Relaxed point defects in InSe (R3m)

Each is one defect in a periodic cell, named by the atoms that it adds and removes. Nearby atoms may have rearranged, and its site needn't be the most stable one. Unless it was free, the lattice is the bulk crystal's, which may come from another functional.

One interstitial H atom (HIn24Se24, charge +1), loosely relaxed in HSE06:
49
Lattice="-8.0371 2.3201 -8.4172 -2.0093 -8.1204 -8.4172 -10.0464 1.1601 8.4172" pbc="T T T"
In -10.278 -5.959 -14.129
Se -8.015 -4.654 -13.26
Se -12.065 -4.648 -12.767
H -7.953 -4.657 -11.779
Se -4.031 -6.965 -9.706
Se -14.02 -3.474 -9.718
Se -10.017 -3.505 -9.666
Se -6.039 -3.504 -9.652
Se -8.036 -0.035 -9.708
In -16.008 -4.678 -8.513
In -12.039 -4.65 -8.42
In -14.055 -1.171 -8.428
In -10.033 -1.179 -8.418
In -8.03 -4.65 -8.349
In -15.806 -4.78 -5.743
In -3.997 -4.655 -5.641
In -12.004 -4.645 -5.63
In -8.007 -4.638 -5.576
In -14.047 -1.17 -5.646
In -10.044 -1.203 -5.629
In -6.008 -1.164 -5.647
Se -14.024 -3.483 -4.358
Se -5.98 -3.47 -4.368
Se -16.034 0.018 -4.359
Se -12.043 -0.011 -4.387
Se -8.03 -0.042 -4.352
Se -4.003 -0.014 -4.353
Se -8.021 -6.962 -4.336
Se -10.028 -3.493 -4.335
Se -2.003 -3.486 -4.347
Se -12.073 -2.319 -1.29
Se -8.006 -2.307 -1.286
Se -14.059 1.118 -1.301
Se -6.022 1.182 -1.252
Se -10.042 -5.811 -1.206
Se -4.006 -2.323 -1.245
Se -10.048 1.148 -1.247
In -10.035 -3.438 -0.074
In -0.033 -0.041 -0.064
In -14.05 -3.502 -0.009
In -16.068 -0.004 -0.015
In -12.057 -0.016 -0.002
In -8.024 0.001 -0.005
In -4.013 0.001 -0.001
In -10.018 -3.208 2.696
In -12.044 -0.011 2.792
In -7.997 0.028 2.784
In -4.037 -0.002 2.789
Se -10.03 1.151 4.037

One interstitial H atom (HIn24Se24, atomic moments summing to 0.6 μB), relaxed in HSE06:
49
Lattice="-8.0371 2.3201 -8.4172 -2.0093 -8.1204 -8.4172 -10.0464 1.1601 8.4172" pbc="T T T"
In -10.043 -5.796 -16.812
In -10.041 -5.804 -14.031
Se -12.049 -4.582 -12.859
Se -8.028 -4.645 -12.781
Se -4.021 -6.959 -9.66
Se -14.062 -3.493 -9.661
Se -10.053 -3.486 -9.661
Se -6.052 -3.485 -9.651
Se -8.043 0.011 -9.662
In -8.056 -4.657 -8.397
In -16.074 -4.63 -8.401
In -12.052 -4.65 -8.4
In -4.028 -4.632 -8.423
In -14.061 -1.169 -8.416
In -10.05 -1.162 -8.412
In -6.034 -1.163 -8.418
H -4.074 -2.362 -6.543
In -12.063 -4.668 -5.617
In -8.054 -4.658 -5.614
In -16.064 -4.627 -5.619
In -4.017 -4.442 -5.633
In -5.855 -1.262 -5.629
In -18.065 -1.178 -5.625
In -10.008 -1.156 -5.628
In -14.031 -1.147 -5.634
Se -8.044 -6.985 -4.379
Se -14.053 -3.462 -4.376
Se -10.062 -3.481 -4.38
Se -16.054 -0.013 -4.381
Se -12.023 0.011 -4.381
Se -7.974 -0.021 -4.424
Se -6.084 -3.518 -4.298
Se -1.949 -3.505 -4.316
Se -3.991 0.047 -4.313
Se -10.048 -5.801 -1.25
Se -4.025 -2.326 -1.259
Se -10.044 1.165 -1.263
Se -12.052 -2.324 -1.233
Se -8.037 -2.32 -1.245
Se -14.069 1.165 -1.23
Se -6.045 1.152 -1.244
In -10.034 -3.49 0.012
In -12.054 0 -0.003
In -8.049 -0.004 0.015
In -4.025 -0.008 0
In -12.166 -0.077 2.786
In -8.061 -0.006 2.798
In -4.001 0.014 2.784
Se -10.082 1.131 4.024

One interstitial H atom (HIn24Se24, charge -1), relaxed in HSE06:
49
Lattice="-8.0371 2.3201 -8.4172 -2.0093 -8.1204 -8.4172 -10.0464 1.1601 8.4172" pbc="T T T"
In -10.065 -5.813 -14.024
Se -12.044 -4.579 -12.833
Se -8.034 -4.646 -12.796
Se -4.023 -6.983 -9.708
Se -14.07 -3.501 -9.66
Se -10.05 -3.484 -9.659
Se -6.035 -3.475 -9.661
Se -8.064 0.03 -9.702
In -16.079 -4.658 -8.402
In -12.05 -4.665 -8.411
In -4.028 -4.676 -8.408
In -8.03 -4.639 -8.407
In -14.064 -1.175 -8.422
In -10.035 -1.153 -8.415
In -6.075 -1.145 -8.396
In -8.055 2.32 -8.395
H -4.055 -2.317 -6.327
In -4.022 -4.413 -5.666
In -5.833 -1.274 -5.652
In -12.06 -4.689 -5.628
In -8.045 -4.655 -5.625
In -16.067 -4.632 -5.621
In -18.064 -1.175 -5.631
In -14.026 -1.147 -5.646
In -9.982 -1.142 -5.629
Se -8.043 -6.985 -4.396
Se -14.045 -3.463 -4.393
Se -10.061 -3.482 -4.4
Se -16.046 -0.012 -4.393
Se -12.022 0.016 -4.404
Se -7.974 -0.016 -4.399
Se -6.099 -3.526 -4.292
Se -1.938 -3.528 -4.313
Se -4.001 0.07 -4.297
Se -4.026 -2.329 -1.254
Se -10.028 1.16 -1.283
Se -10.051 -5.804 -1.235
Se -12.067 -2.316 -1.239
Se -8.042 -2.328 -1.243
Se -14.073 1.147 -1.229
Se -6.036 1.156 -1.238
In -10.06 -3.479 0.007
In -12.029 0.013 0.022
In -8.048 -0.003 0.011
In -4.009 -0.001 -0.002
In -12.216 -0.101 2.771
In -8.07 -0.001 2.792
In -3.974 0.036 2.783
Se -10.08 1.125 4.025
